Relaxed structures from a DFT study of a Si vacancy near the interface of pseudomorphic Si0.5Ge0.5 on Si(001)

They can include metastable forms and reference structures, such as a clean host or a free molecule. Learned potentials proposed many of the starting structures, and made any amorphous part.

A periodic cell (Ge120Si359, charge +2), relaxed in HSE06:
479
Lattice="12.174 12.174 0 -12.174 12.174 0 0 0 33.1968" pbc="T T T"
Si -0.583 1.819 0.675
Ge -1.831 5.473 0.668
Ge 1.832 6.67 0.717
Si -6.711 7.97 0.688
Si 5.463 7.968 0.688
Ge -3.06 9.165 0.703
Ge 9.114 9.164 0.703
Ge 0.626 10.311 0.701
Si -7.907 11.574 0.727
Si 4.266 11.573 0.727
Ge -4.268 12.771 0.691
Ge 7.907 12.771 0.691
Si -0.585 13.992 0.675
Si -9.131 15.196 0.733
Si 3.042 15.195 0.733
Si -5.503 16.44 0.671
Si 6.67 16.442 0.671
Ge -1.831 17.645 0.667
Ge 1.832 18.844 0.717
Ge 0.628 22.486 0.7
Ge -1.178 3.63 2.099
Si 2.412 4.815 2.112
Ge -6.102 6.113 2.051
Ge 6.072 6.111 2.052
Ge -2.389 7.32 2.132
Si 1.227 8.497 2.125
Si -7.281 9.766 2.096
Si 4.892 9.765 2.096
Si -3.698 10.964 2.128
Si 8.476 10.963 2.127
Ge -12.149 12.196 2.112
Ge 0.024 12.195 2.112
Si -8.523 13.382 2.112
Si 3.65 13.381 2.113
Ge -4.928 14.628 2.11
Ge 7.246 14.629 2.109
Ge -1.179 15.802 2.1
Si 2.411 16.989 2.112
Ge -2.389 19.492 2.13
Si 1.227 20.671 2.125
Si 0.626 4.259 3.522
Ge 4.227 5.475 3.5
Ge -4.279 6.734 3.528
Si -0.537 7.88 3.521
Ge -9.118 9.153 3.509
Ge 3.055 9.151 3.509
Si -5.496 10.366 3.513
Si 6.678 10.365 3.511
Ge -1.859 11.558 3.51
Ge 10.315 11.558 3.508
Si -10.31 12.792 3.516
Si 1.862 12.789 3.516
Si -6.734 13.965 3.52
Si 5.44 13.965 3.518
Ge -3.05 15.217 3.523
Ge 9.124 15.219 3.522
Si 0.625 16.432 3.521
Ge 4.227 17.651 3.499
Ge -4.278 18.904 3.527
Si -0.538 20.053 3.519
Ge 1.223 2.431 4.946
Si 0.024 6.066 4.888
Si 3.644 7.306 4.9
Si -4.893 8.569 4.898
Si 7.281 8.565 4.894
Ge -1.182 9.702 4.908
Si -9.708 11.008 4.904
Si 2.464 11.005 4.906
Si -6.097 12.174 4.902
Si 6.077 12.173 4.898
Ge 1.221 14.602 4.944
Ge -7.316 15.793 4.946
Ge 4.859 15.794 4.942
Si 0.022 18.239 4.887
Si 3.645 19.482 4.9
Ge -1.182 21.875 4.905
Ge -3.68 4.876 4.965
Ge -2.453 13.387 4.995
Ge 9.721 13.388 4.992
Ge -3.681 17.047 4.968
Ge -1.78 5.48 6.347
Ge 1.842 6.661 6.316
Ge -6.706 7.908 6.293
Ge 5.471 7.903 6.289
Ge -3.055 9.092 6.324
Ge 0.642 10.421 6.341
Si -7.912 11.601 6.279
Si 4.263 11.6 6.276
Si -4.331 12.793 6.33
Si 7.843 12.793 6.327
Ge -1.779 17.65 6.35
Ge 1.842 18.836 6.311
Ge -3.055 21.263 6.32
Ge 0.642 22.598 6.333
Si -0.6 1.817 6.376
Si 3.033 3.06 6.373
Si -0.599 13.99 6.379
Si 3.034 15.232 6.365
Si -5.492 16.391 6.357
Si 6.682 16.395 6.353
Si -1.182 3.628 7.724
Ge 1.199 8.521 7.744
Ge -7.329 9.784 7.705
Ge 4.848 9.779 7.696
Ge -3.626 10.991 7.724
Ge 8.547 10.988 7.718
Ge -8.521 13.391 7.749
Ge 3.655 13.391 7.743
Si -4.917 14.588 7.72
Si 7.257 14.59 7.713
Si -1.18 15.798 7.73
Si 2.462 17.026 7.747
Ge 1.2 20.701 7.734
Si 0.005 0.042 7.785
Si 2.463 4.856 7.756
Si -2.455 7.28 7.758
Si 0.007 12.216 7.79
Ge -6.097 18.224 7.754
Ge 6.081 18.227 7.753
Si -2.458 19.452 7.757
Si -4.254 6.699 9.122
Ge 6.697 10.369 9.146
Si 10.378 11.547 9.137
Si -1.793 11.55 9.143
Si 5.482 14.045 9.144
Ge -3.047 15.187 9.078
Ge 9.126 15.191 9.072
Si 4.242 17.621 9.149
Si -4.256 18.864 9.122
Ge 0.626 4.239 9.164
Si 4.245 5.448 9.163
Ge -0.653 7.898 9.194
Ge -9.151 9.159 9.187
Ge 3.035 9.155 9.184
Ge -5.478 10.374 9.152
Si -10.362 12.796 9.166
Si 1.822 12.8 9.165
Si -6.694 14.042 9.151
Ge 0.635 16.411 9.163
Ge -0.649 20.075 9.178
Ge -3.657 4.872 10.511
Si -9.785 11.008 10.549
Si 2.402 11.002 10.537
Ge 9.733 13.356 10.542
Si -7.347 15.815 10.541
Si 4.829 15.819 10.532
Ge -3.662 17.042 10.516
Si -1.262 21.927 10.549
Si 1.264 2.417 10.577
Si 0.033 6.068 10.579
Ge 3.661 7.273 10.595
Ge -4.859 8.502 10.564
Ge 7.309 8.496 10.559
Si -1.259 9.756 10.556
Ge -6.068 12.241 10.581
Ge 6.111 12.241 10.568
Ge -2.437 13.356 10.554
Si 1.274 14.588 10.583
Si 0.036 18.251 10.561
Ge 3.66 19.441 10.58
Si 9.124 9.174 11.948
Ge 0.589 10.37 11.939
Ge 6.662 16.41 11.943
Ge -1.803 17.662 11.942
Ge -0.582 1.801 11.971
Si 3.046 3.048 11.966
Ge -1.817 5.483 11.964
Si 1.822 6.636 11.979
Si -6.683 7.889 11.966
Si 5.502 7.892 11.985
Si -3.048 9.191 11.96
Ge -7.965 11.607 11.955
Ge 4.223 11.613 11.952
Si -4.238 12.795 12.015
Si 7.936 12.796 12.005
Ge -0.567 13.982 11.974
Si 3.066 15.228 11.971
Ge -5.511 16.392 11.955
Si 1.822 18.81 11.963
Ge 0.564 22.541 11.953
Ge 1.221 8.491 13.34
Ge -7.285 9.73 13.34
Si 8.559 10.975 13.338
Ge 1.219 20.657 13.338
Ge -1.22 3.629 13.431
Si 2.427 4.842 13.37
Ge 6.049 6.071 13.414
Ge -2.476 7.35 13.365
Ge 4.881 9.748 13.354
Si -3.608 10.985 13.361
Si -0.012 12.155 13.39
Si 12.135 12.168 13.409
Si -8.533 13.434 13.358
Si 3.656 13.427 13.365
Si -4.846 14.597 13.382
Si 7.328 14.607 13.358
Ge -1.218 15.829 13.412
Si 2.433 17.026 13.364
Ge 6.059 18.258 13.41
Ge -2.486 19.512 13.359
Si 0.625 4.272 14.774
Si 4.204 5.445 14.8
Si -4.265 6.678 14.785
Ge -0.626 7.956 14.809
Ge 3.072 9.077 14.806
Ge -5.436 10.383 14.77
Ge 6.768 10.399 14.797
Si 10.31 11.546 14.785
Si -1.812 11.564 14.763
Ge -10.357 12.782 14.752
Ge 1.836 12.8 14.751
Ge -6.699 14.003 14.781
Ge 5.516 14.016 14.797
Si -3.078 15.238 14.78
Si 9.053 15.227 14.805
Si 0.636 16.451 14.76
Si 4.212 17.635 14.787
Si -4.269 18.827 14.784
Ge -0.632 20.113 14.794
Ge 3.066 21.248 14.792
Ge 1.175 2.447 16.189
Si -3.652 4.882 16.163
Ge 0.012 6.075 16.198
Si 3.653 7.243 16.202
Ge -4.843 8.503 16.195
Ge 7.305 8.481 16.186
Si -1.202 9.802 16.191
Ge -9.727 10.945 16.204
Ge 2.496 10.972 16.196
Si -6.089 12.178 16.199
Si 6.197 12.221 16.232
Ge -2.452 13.396 16.163
Ge 9.609 13.36 16.211
Ge 1.217 14.648 16.196
Si -7.336 15.835 16.18
Si 4.852 15.853 16.172
Si -3.673 17.034 16.168
Ge 0.009 18.243 16.195
Si 3.659 19.423 16.198
Si -1.218 21.954 16.184
Si -5.5 16.435 17.538
Si 6.694 16.437 17.502
Si -3.022 21.322 17.536
Si -0.69 1.81 17.605
Si -1.852 5.465 17.563
Si 1.848 6.697 17.591
Si -6.706 7.882 17.561
Si 5.454 7.885 17.57
Si -2.999 9.153 17.573
Si 0.618 10.374 17.58
Si -7.881 11.56 17.579
Si 4.372 11.6 17.598
Si -4.285 12.776 17.569
Si -0.625 14.017 17.579
Si -9.128 15.214 17.583
Si 3.076 15.236 17.574
Si -1.865 17.64 17.553
Si 1.849 18.871 17.583
Si 0.584 22.524 17.573
Si -1.226 3.662 18.935
Si 2.443 4.865 18.94
Si -2.418 7.309 18.916
Si 1.217 8.532 18.924
Si -7.298 9.718 18.926
Si 4.865 9.724 18.92
Si -3.653 10.96 18.928
Si -12.169 12.176 18.931
Si -0.005 12.192 18.932
Si -8.51 13.387 18.93
Si 3.657 13.401 18.925
Si -4.881 14.615 18.911
Si 7.285 14.665 18.931
Si -1.238 15.836 18.936
Si 2.442 17.045 18.938
Si -6.092 18.247 18.925
Si 6.096 18.244 18.936
Si -2.435 19.481 18.927
Si 1.217 20.699 18.923
Si 8.544 10.896 18.967
Si 0.612 4.26 20.289
Si 4.266 5.473 20.298
Si -4.249 6.698 20.272
Si -0.602 7.91 20.287
Si -9.131 9.133 20.282
Si 3.036 9.141 20.288
Si -5.474 10.336 20.284
Si 6.673 10.364 20.275
Si -1.83 11.573 20.288
Si 10.349 11.603 20.282
Si -10.34 12.787 20.286
Si 1.826 12.788 20.284
Si -6.692 14.004 20.289
Si 5.486 13.976 20.273
Si -3.06 15.219 20.284
Si 9.137 15.193 20.275
Si 0.603 16.438 20.28
Si 4.268 17.647 20.29
Si -4.265 18.872 20.273
Si -0.606 20.083 20.278
Si 1.218 2.434 21.645
Si -3.665 4.872 21.635
Si 0.006 6.087 21.645
Si 3.652 7.309 21.639
Si -4.866 8.517 21.646
Si 7.321 8.521 21.637
Si -1.219 9.741 21.639
Si -9.738 10.958 21.642
Si 2.432 10.965 21.646
Si -6.085 12.17 21.638
Si -2.442 13.396 21.646
Si 1.215 14.614 21.64
Si 4.889 15.833 21.644
Si -3.655 17.047 21.643
Si 0.001 18.259 21.646
Si 3.655 19.482 21.642
Si -1.233 21.902 21.633
Si 6.089 12.175 21.658
Si 9.731 13.395 21.668
Si -7.302 15.824 21.654
Si -0.604 1.83 23.01
Si 3.043 3.044 23.006
Si -1.822 5.468 22.994
Si 1.83 6.698 23.004
Si -6.693 7.911 23.001
Si 5.476 7.925 22.994
Si -3.04 9.127 23.002
Si 9.129 9.135 23.006
Si 0.604 10.351 23.001
Si -7.912 11.567 22.999
Si 4.254 11.568 23.007
Si -4.264 12.779 23.003
Si 7.91 12.779 23.019
Si -0.611 14.003 23
Si 3.048 15.211 22.992
Si -5.477 16.439 23.007
Si 6.703 16.432 23.009
Si -1.828 17.654 23
Si 1.828 18.871 22.999
Si 0.602 22.531 22.991
Si -1.217 3.654 24.366
Si 2.437 4.872 24.362
Si -6.087 6.089 24.365
Si 6.091 6.095 24.357
Si -2.437 7.298 24.356
Si 1.215 8.524 24.359
Si -7.304 9.74 24.357
Si 4.87 9.742 24.361
Si -3.653 10.954 24.361
Si 8.521 10.954 24.373
Si -0.005 12.177 24.36
Si 12.17 12.173 24.363
Si -8.521 13.392 24.36
Si 3.652 13.395 24.363
Si -4.867 14.608 24.361
Si 7.306 14.609 24.372
Si -1.217 15.828 24.36
Si 2.442 17.044 24.354
Si -2.434 19.476 24.363
Si 1.21 20.698 24.352
Si -3.039 3.042 25.728
Si 0.61 4.267 25.722
Si 4.263 5.482 25.717
Si -4.258 6.691 25.722
Si -0.61 7.911 25.718
Si -9.134 9.134 25.71
Si 3.041 9.132 25.716
Si -5.48 10.345 25.718
Si 6.692 10.346 25.725
Si -1.829 11.565 25.721
Si 10.348 11.566 25.728
Si -10.348 12.786 25.718
Si 1.822 12.787 25.717
Si -6.695 14.001 25.717
Si 5.476 14.001 25.723
Si -3.042 15.216 25.72
Si 0.612 16.437 25.715
Si 4.261 17.649 25.719
Si -4.261 18.871 25.722
Si -0.609 20.091 25.721
Si 1.219 2.44 27.077
Si -3.652 4.866 27.085
Si -0.001 6.091 27.083
Si 3.649 7.306 27.074
Si -4.871 8.519 27.077
Si 7.303 8.52 27.082
Si -1.222 9.738 27.078
Si -9.739 10.959 27.072
Si 2.435 10.961 27.072
Si -6.088 12.173 27.074
Si 6.085 12.174 27.08
Si -2.434 13.391 27.082
Si 9.741 13.391 27.088
Si 1.218 14.614 27.077
Si -7.3 15.827 27.075
Si 4.871 15.826 27.082
Si -3.651 17.04 27.08
Si 0.002 18.263 27.078
Si 3.646 19.479 27.07
Si -1.219 21.914 27.085
Si -0.602 1.828 28.441
Si 3.047 3.049 28.434
Si -1.826 5.477 28.443
Si 1.826 6.702 28.44
Si -6.701 7.906 28.428
Si 5.474 7.906 28.433
Si -3.049 9.131 28.44
Si 9.126 9.132 28.443
Si 0.611 10.352 28.43
Si -7.914 11.566 28.432
Si 4.257 11.566 28.435
Si -4.266 12.782 28.436
Si 7.908 12.782 28.441
Si -0.605 14.002 28.437
Si 3.044 15.221 28.438
Si -5.477 16.43 28.44
Si 6.696 16.43 28.444
Si -1.825 17.651 28.437
Si 1.826 18.875 28.439
Si 0.613 22.527 28.434
Si -1.213 3.651 29.801
Si 2.44 4.875 29.796
Si 6.08 6.081 29.795
Si -2.445 7.303 29.797
Si 1.218 8.533 29.794
Si -7.306 9.734 29.782
Si 4.867 9.734 29.784
Si -3.656 10.961 29.798
Si 8.518 10.961 29.802
Si -12.16 12.178 29.798
Si 0.012 12.177 29.795
Si -8.523 13.393 29.792
Si 3.649 13.392 29.795
Si -4.875 14.602 29.803
Si 7.298 14.602 29.806
Si -1.214 15.825 29.799
Si 2.439 17.049 29.797
Si 6.078 18.257 29.795
Si -2.443 19.475 29.796
Si 1.219 20.706 29.795
Si -0.614 7.92 31.142
Si -5.491 10.348 31.147
Si 6.682 10.348 31.15
Si -1.819 11.574 31.144
Si 10.357 11.574 31.146
Si -0.613 20.093 31.142
Si 0.621 4.255 31.154
Si 4.26 5.479 31.168
Si -4.277 6.696 31.155
Si -9.123 9.134 31.153
Si 3.049 9.134 31.154
Si -10.335 12.781 31.167
Si 1.837 12.779 31.168
Si -6.709 14.002 31.163
Si 5.464 14.002 31.165
Si -3.043 15.21 31.153
Si 9.131 15.211 31.155
Si 0.62 16.428 31.154
Si 4.259 17.654 31.169
Si -4.276 18.868 31.155
Si 1.238 2.435 32.529
Si -3.691 4.855 32.5
Si 0.006 6.092 32.482
Si 3.669 7.319 32.518
Si -4.898 8.524 32.508
Si 7.277 8.523 32.508
Si -1.22 9.748 32.493
Si -9.698 10.958 32.525
Si 2.474 10.958 32.526
Si -6.12 12.164 32.51
Si 6.054 12.164 32.511
Si -2.407 13.395 32.514
Si 9.768 13.395 32.516
Si 1.237 14.608 32.529
Si -7.33 15.82 32.535
Si 4.843 15.821 32.536
Si -3.69 17.027 32.5
Si 0.006 18.265 32.482
Si 3.669 19.494 32.519
Si -1.219 21.921 32.494

A periodic cell (Ge120Si359, charge +1, net moment 1 μB), relaxed in HSE06:
479
Lattice="12.174 12.174 0 -12.174 12.174 0 0 0 33.1968" pbc="T T T"
Si -0.584 1.819 0.676
Ge -1.831 5.473 0.67
Ge 1.832 6.67 0.717
Si -6.711 7.97 0.689
Si 5.463 7.968 0.689
Ge -3.06 9.165 0.704
Ge 9.114 9.164 0.702
Ge 0.626 10.311 0.701
Si -7.907 11.574 0.728
Si 4.266 11.573 0.728
Ge -4.268 12.771 0.692
Ge 7.907 12.771 0.692
Si -0.585 13.993 0.675
Si -9.131 15.196 0.733
Si 3.042 15.195 0.734
Si -5.504 16.44 0.672
Si 6.671 16.441 0.672
Ge -1.832 17.646 0.667
Ge 1.832 18.844 0.717
Ge 0.627 22.486 0.701
Ge 0.025 0.023 2.113
Ge -1.178 3.63 2.101
Si 2.412 4.815 2.112
Ge -6.102 6.113 2.052
Ge 6.071 6.111 2.053
Ge -2.389 7.321 2.133
Si 1.227 8.497 2.125
Si -7.281 9.767 2.097
Si 4.891 9.765 2.096
Si -3.698 10.964 2.129
Si 8.476 10.963 2.127
Ge 0.024 12.196 2.112
Si -8.523 13.382 2.112
Si 3.65 13.381 2.113
Ge -4.929 14.628 2.111
Ge 7.246 14.629 2.109
Ge -1.18 15.803 2.1
Si 2.411 16.989 2.112
Ge -2.39 19.493 2.13
Si 1.227 20.671 2.125
Si 0.626 4.261 3.523
Ge 4.226 5.476 3.501
Ge -4.28 6.736 3.53
Si -0.537 7.882 3.521
Ge -9.119 9.155 3.508
Ge 3.055 9.152 3.51
Si -5.496 10.368 3.513
Si 6.678 10.366 3.511
Ge -1.859 11.561 3.51
Ge 10.315 11.56 3.509
Si -10.31 12.793 3.517
Si 1.862 12.79 3.516
Si -6.735 13.966 3.521
Si 5.44 13.966 3.518
Ge -3.05 15.218 3.524
Ge 9.124 15.22 3.523
Si 0.624 16.433 3.521
Ge 4.227 17.652 3.498
Ge -4.278 18.905 3.528
Si -0.539 20.055 3.518
Ge 1.223 2.433 4.947
Si 0.024 6.068 4.888
Si 3.643 7.307 4.901
Si -4.894 8.571 4.899
Si 7.281 8.566 4.894
Ge -1.181 9.705 4.908
Si -9.708 11.01 4.905
Si 2.463 11.007 4.906
Si -6.098 12.175 4.902
Si 6.076 12.174 4.899
Ge 1.22 14.604 4.944
Ge -7.317 15.793 4.947
Ge 4.858 15.795 4.942
Si 0.02 18.241 4.886
Si 3.645 19.484 4.898
Ge -1.183 21.876 4.905
Ge -3.68 4.878 4.965
Ge -2.454 13.389 4.996
Ge 9.721 13.39 4.993
Ge -3.681 17.049 4.969
Ge -1.78 5.484 6.347
Ge 1.842 6.664 6.317
Ge -6.708 7.913 6.293
Ge 5.47 7.905 6.29
Ge -3.055 9.098 6.323
Ge 0.643 10.424 6.341
Si -7.913 11.604 6.28
Si 4.262 11.601 6.276
Si -4.332 12.796 6.331
Si 7.842 12.795 6.327
Ge -1.78 17.652 6.35
Ge 1.84 18.839 6.307
Ge -3.056 21.265 6.319
Ge 0.642 22.601 6.333
Si -0.6 1.821 6.377
Si 3.033 3.063 6.376
Si -0.6 13.992 6.379
Si 3.033 15.234 6.365
Si -5.493 16.392 6.357
Si 6.681 16.398 6.353
Si -1.181 3.633 7.724
Ge 1.199 8.525 7.745
Ge -7.332 9.788 7.707
Ge 4.847 9.78 7.698
Ge -3.628 10.995 7.726
Ge 8.546 10.99 7.718
Ge 3.654 13.393 7.742
Si -4.917 14.59 7.722
Si 7.257 14.594 7.712
Si -1.181 15.801 7.731
Si 2.458 17.03 7.743
Ge 1.201 20.703 7.733
Si 0.005 0.045 7.785
Si 2.462 4.859 7.759
Si -2.454 7.288 7.755
Si 0.007 12.219 7.791
Ge -8.522 13.394 7.752
Ge -6.098 18.225 7.753
Ge 6.079 18.232 7.75
Si -2.459 19.455 7.757
Si -4.254 6.708 9.116
Ge 6.696 10.372 9.146
Si -1.794 11.554 9.145
Si 10.378 11.551 9.135
Si 5.48 14.048 9.141
Ge -3.046 15.189 9.081
Ge 9.126 15.196 9.07
Si 4.236 17.629 9.143
Si -4.257 18.864 9.12
Ge 0.626 4.244 9.166
Si 4.245 5.453 9.166
Ge -0.653 7.902 9.192
Ge -9.155 9.165 9.19
Ge 3.035 9.156 9.186
Ge -5.48 10.38 9.155
Si -10.363 12.8 9.167
Si 1.821 12.801 9.166
Si -6.695 14.046 9.153
Ge 0.634 16.413 9.164
Ge -0.648 20.077 9.176
Ge -3.655 4.885 10.501
Si 2.404 11.006 10.539
Ge 9.732 13.36 10.54
Si -7.348 15.819 10.543
Si 4.823 15.827 10.521
Ge -3.662 17.045 10.518
Si -1.261 21.929 10.544
Si 1.261 2.42 10.579
Si 0.032 6.076 10.58
Ge 3.663 7.276 10.602
Ge -4.861 8.507 10.563
Ge 7.306 8.495 10.556
Si -1.258 9.76 10.556
Si -9.794 11.012 10.554
Ge -6.072 12.246 10.586
Ge 6.11 12.245 10.567
Ge -2.435 13.359 10.56
Si 1.276 14.592 10.585
Si 0.035 18.254 10.562
Ge 3.655 19.446 10.58
Si 9.125 9.169 11.936
Ge 0.59 10.371 11.94
Ge 6.657 16.427 11.919
Ge -1.803 17.665 11.944
Ge -0.583 1.805 11.971
Si 3.044 3.053 11.967
Ge -1.816 5.486 11.961
Si 1.821 6.639 11.984
Si -6.686 7.896 11.965
Si 5.503 7.901 11.991
Si -3.049 9.195 11.959
Ge -7.972 11.614 11.959
Ge 4.223 11.615 11.951
Si -4.24 12.799 12.019
Si 7.935 12.801 12.001
Ge -0.563 13.982 11.979
Si 3.068 15.23 11.97
Ge -5.511 16.398 11.959
Si 1.818 18.817 11.967
Ge 0.554 22.55 11.96
Ge 1.23 8.498 13.349
Ge -7.29 9.736 13.341
Si 8.565 10.967 13.322
Si 7.323 14.636 13.327
Ge 1.21 20.663 13.343
Ge -1.233 3.634 13.427
Si 2.421 4.842 13.376
Ge 6.05 6.077 13.421
Ge -2.475 7.355 13.364
Ge 4.902 9.762 13.364
Si -3.606 10.988 13.363
Si 0 12.156 13.397
Si 12.11 12.172 13.42
Si -8.547 13.439 13.364
Si 3.671 13.435 13.364
Si -4.85 14.601 13.385
Ge -1.218 15.831 13.414
Si 2.432 17.03 13.363
Ge 6.058 18.264 13.404
Ge -2.488 19.515 13.361
Si 0.614 4.263 14.773
Si 4.2 5.449 14.802
Si -4.264 6.681 14.782
Ge -0.623 7.958 14.808
Ge 3.085 9.09 14.807
Ge -5.438 10.388 14.769
Ge 6.782 10.421 14.796
Si -1.805 11.566 14.763
Si 10.282 11.564 14.79
Ge -10.376 12.788 14.753
Ge 1.854 12.799 14.752
Ge -6.707 14.007 14.782
Ge 5.535 14.013 14.778
Si -3.081 15.242 14.783
Si 9.049 15.216 14.783
Si 0.637 16.455 14.762
Si 4.213 17.638 14.785
Si -4.271 18.84 14.792
Ge -0.642 20.127 14.804
Ge 3.06 21.255 14.794
Si -3.65 4.877 16.145
Ge 1.087 2.423 16.205
Ge 0.011 6.073 16.196
Si 3.659 7.251 16.203
Ge -4.835 8.509 16.192
Ge 7.321 8.504 16.195
Si -1.174 9.81 16.193
Ge -9.744 10.949 16.205
Ge 2.583 11.001 16.212
Si -6.095 12.181 16.199
Si 6.442 12.328 16.234
Ge 9.323 13.297 16.22
Ge -2.449 13.398 16.163
Ge 1.224 14.647 16.194
Si -7.363 15.83 16.183
Si 4.856 15.848 16.156
Si -3.681 17.037 16.172
Ge 0 18.247 16.197
Si 3.657 19.427 16.196
Si -1.249 21.967 16.193
Si -5.517 16.434 17.536
Si 6.693 16.45 17.489
Si -0.836 1.76 17.572
Si 2.998 3.027 17.571
Si -1.859 5.461 17.556
Si 1.85 6.697 17.586
Si -6.704 7.89 17.557
Si 5.463 7.895 17.569
Si -2.983 9.159 17.568
Si 9.146 9.159 17.581
Si 0.666 10.386 17.569
Si -7.891 11.563 17.575
Si 4.517 11.645 17.571
Si -4.287 12.778 17.566
Si -0.617 14.012 17.578
Si 3.087 15.237 17.57
Si -1.869 17.633 17.561
Si 1.846 18.874 17.583
Si 0.566 22.526 17.573
Si -1.245 3.643 18.916
Si 2.435 4.861 18.934
Si -6.08 6.079 18.934
Si -2.415 7.308 18.91
Si 1.23 8.536 18.919
Si -7.302 9.723 18.924
Si 4.903 9.747 18.917
Si -3.65 10.961 18.924
Si 0.009 12.187 18.926
Si 12.129 12.174 18.926
Si -8.528 13.387 18.925
Si 3.684 13.397 18.91
Si -4.886 14.616 18.909
Si -1.235 15.828 18.933
Si 2.444 17.044 18.933
Si -6.091 18.251 18.924
Si -2.435 19.479 18.924
Si 1.207 20.7 18.922
Si 8.515 10.952 18.964
Si 7.258 14.746 18.995
Si 0.599 4.247 20.273
Si 4.263 5.47 20.29
Si -4.246 6.7 20.27
Si -0.595 7.911 20.277
Si 3.057 9.151 20.27
Si -5.475 10.337 20.279
Si 6.705 10.328 20.303
Si -1.822 11.57 20.281
Si 10.334 11.556 20.303
Si -10.368 12.785 20.268
Si 1.846 12.783 20.27
Si -6.702 14.004 20.282
Si 5.479 13.972 20.297
Si -3.061 15.214 20.283
Si 9.146 15.195 20.297
Si 0.606 16.434 20.279
Si 4.268 17.648 20.289
Si -4.262 18.867 20.279
Si -0.609 20.075 20.285
Si 3.037 21.308 20.278
Si 1.211 2.43 21.639
Si -3.666 4.879 21.644
Si 0.003 6.08 21.632
Si 3.659 7.312 21.629
Si -4.866 8.518 21.643
Si -1.216 9.737 21.634
Si -9.752 10.96 21.634
Si 2.44 10.961 21.64
Si -6.089 12.17 21.632
Si -2.438 13.391 21.64
Si 1.225 14.606 21.631
Si -3.655 17.042 21.643
Si 0.003 18.254 21.646
Si 3.653 19.483 21.641
Si 7.313 8.503 21.66
Si 6.097 12.155 21.66
Si 9.734 13.374 21.668
Si -7.304 15.823 21.65
Si 4.887 15.839 21.655
Si -1.222 21.895 21.652
Si -0.607 1.824 23.009
Si 3.039 3.041 22.999
Si -1.818 5.469 22.996
Si 1.831 6.695 22.99
Si -6.694 7.91 22.999
Si 5.476 7.905 23.006
Si -3.038 9.126 22.998
Si 0.609 10.348 22.994
Si -7.919 11.567 22.989
Si 4.259 11.563 23.008
Si -4.263 12.776 22.997
Si 7.911 12.774 23.023
Si -0.605 13.997 22.993
Si 3.046 15.208 22.998
Si -5.477 16.433 23.006
Si 6.703 16.433 23.017
Si -1.826 17.647 23.002
Si 1.829 18.866 23.001
Si -3.041 21.292 23.015
Si 0.607 22.517 23.003
Si -1.216 3.65 24.365
Si 2.436 4.87 24.355
Si -6.088 6.091 24.368
Si -2.436 7.298 24.356
Si 1.216 8.519 24.351
Si -7.307 9.741 24.352
Si 4.87 9.733 24.361
Si 8.523 10.945 24.373
Si -3.653 10.952 24.358
Si -0.002 12.172 24.356
Si -8.524 13.39 24.356
Si 3.653 13.389 24.364
Si -4.867 14.603 24.359
Si 7.308 14.605 24.374
Si -1.213 15.821 24.358
Si 2.442 17.041 24.357
Si -6.088 18.255 24.367
Si -2.431 19.467 24.37
Si 1.218 20.692 24.362
Si -0.002 24.342 24.364
Si -3.038 3.04 25.728
Si 0.612 4.266 25.719
Si 4.259 5.472 25.721
Si -4.256 6.691 25.723
Si -0.607 7.91 25.716
Si -9.129 9.129 25.715
Si 3.041 9.127 25.714
Si -5.481 10.344 25.714
Si 6.692 10.34 25.725
Si -1.828 11.563 25.717
Si 10.348 11.561 25.728
Si -10.347 12.783 25.717
Si 1.823 12.783 25.717
Si -6.696 13.996 25.714
Si 5.477 13.998 25.725
Si -3.04 15.21 25.718
Si 0.612 16.433 25.717
Si 4.262 17.647 25.723
Si -4.26 18.862 25.725
Si -0.606 20.084 25.725
Si 1.22 2.438 27.076
Si -3.651 4.865 27.085
Si 0 6.089 27.082
Si 3.648 7.301 27.074
Si -4.871 8.519 27.076
Si 7.304 8.514 27.082
Si -1.22 9.737 27.077
Si -9.738 10.957 27.072
Si 2.434 10.956 27.07
Si -6.089 12.17 27.073
Si 6.086 12.169 27.079
Si -2.433 13.387 27.081
Si 9.742 13.388 27.087
Si 1.219 14.611 27.078
Si -7.303 15.819 27.078
Si 4.872 15.823 27.084
Si -3.65 17.033 27.081
Si 0.004 18.259 27.082
Si 3.65 19.476 27.075
Si -1.218 21.91 27.086
Si -0.602 1.827 28.44
Si 3.046 3.044 28.437
Si -1.825 5.476 28.442
Si 1.826 6.699 28.441
Si -6.698 7.904 28.432
Si 5.473 7.903 28.433
Si -3.048 9.131 28.439
Si 9.126 9.129 28.443
Si 0.611 10.35 28.431
Si -7.914 11.564 28.433
Si 4.257 11.563 28.434
Si -4.266 12.779 28.435
Si 7.909 12.78 28.44
Si -0.605 13.999 28.438
Si 3.044 15.218 28.44
Si -5.478 16.425 28.44
Si 6.697 16.428 28.445
Si -1.825 17.647 28.44
Si 1.828 18.872 28.441
Si 0.614 22.525 28.435
Si -1.213 3.65 29.801
Si 2.44 4.872 29.797
Si 6.08 6.077 29.794
Si -2.444 7.302 29.797
Si 1.218 8.531 29.795
Si -7.305 9.732 29.783
Si 4.867 9.731 29.784
Si -3.656 10.96 29.798
Si 8.519 10.959 29.802
Si -12.16 12.177 29.798
Si 0.012 12.175 29.796
Si -8.523 13.389 29.794
Si 3.65 13.389 29.795
Si -4.875 14.598 29.803
Si 7.299 14.6 29.806
Si -1.213 15.822 29.8
Si 2.441 17.047 29.799
Si 6.08 18.254 29.797
Si -2.443 19.473 29.797
Si 1.22 20.704 29.796
Si -0.614 7.919 31.143
Si -5.49 10.347 31.148
Si 6.682 10.347 31.149
Si -1.819 11.573 31.145
Si 10.357 11.573 31.146
Si -0.613 20.091 31.143
Si 0.621 4.253 31.155
Si 4.26 5.478 31.169
Si -4.275 6.695 31.157
Si -9.123 9.133 31.154
Si 3.049 9.133 31.155
Si -10.335 12.779 31.169
Si 1.837 12.778 31.168
Si -6.709 14 31.164
Si 5.464 14 31.165
Si -3.043 15.208 31.154
Si 9.132 15.21 31.156
Si 0.621 16.427 31.155
Si 4.261 17.652 31.17
Si -4.276 18.867 31.155
Si 1.238 2.434 32.53
Si -3.689 4.854 32.501
Si 0.006 6.091 32.483
Si 3.669 7.318 32.519
Si -4.897 8.523 32.509
Si 7.277 8.521 32.508
Si -1.219 9.747 32.494
Si -9.699 10.957 32.526
Si 2.474 10.957 32.526
Si -6.119 12.163 32.511
Si 6.054 12.163 32.512
Si -2.407 13.394 32.515
Si 9.768 13.394 32.516
Si 1.237 14.607 32.529
Si -7.33 15.819 32.535
Si 4.845 15.82 32.537
Si -3.691 17.026 32.5
Si 0.006 18.264 32.482
Si 3.669 19.493 32.52
Si -1.219 21.92 32.494
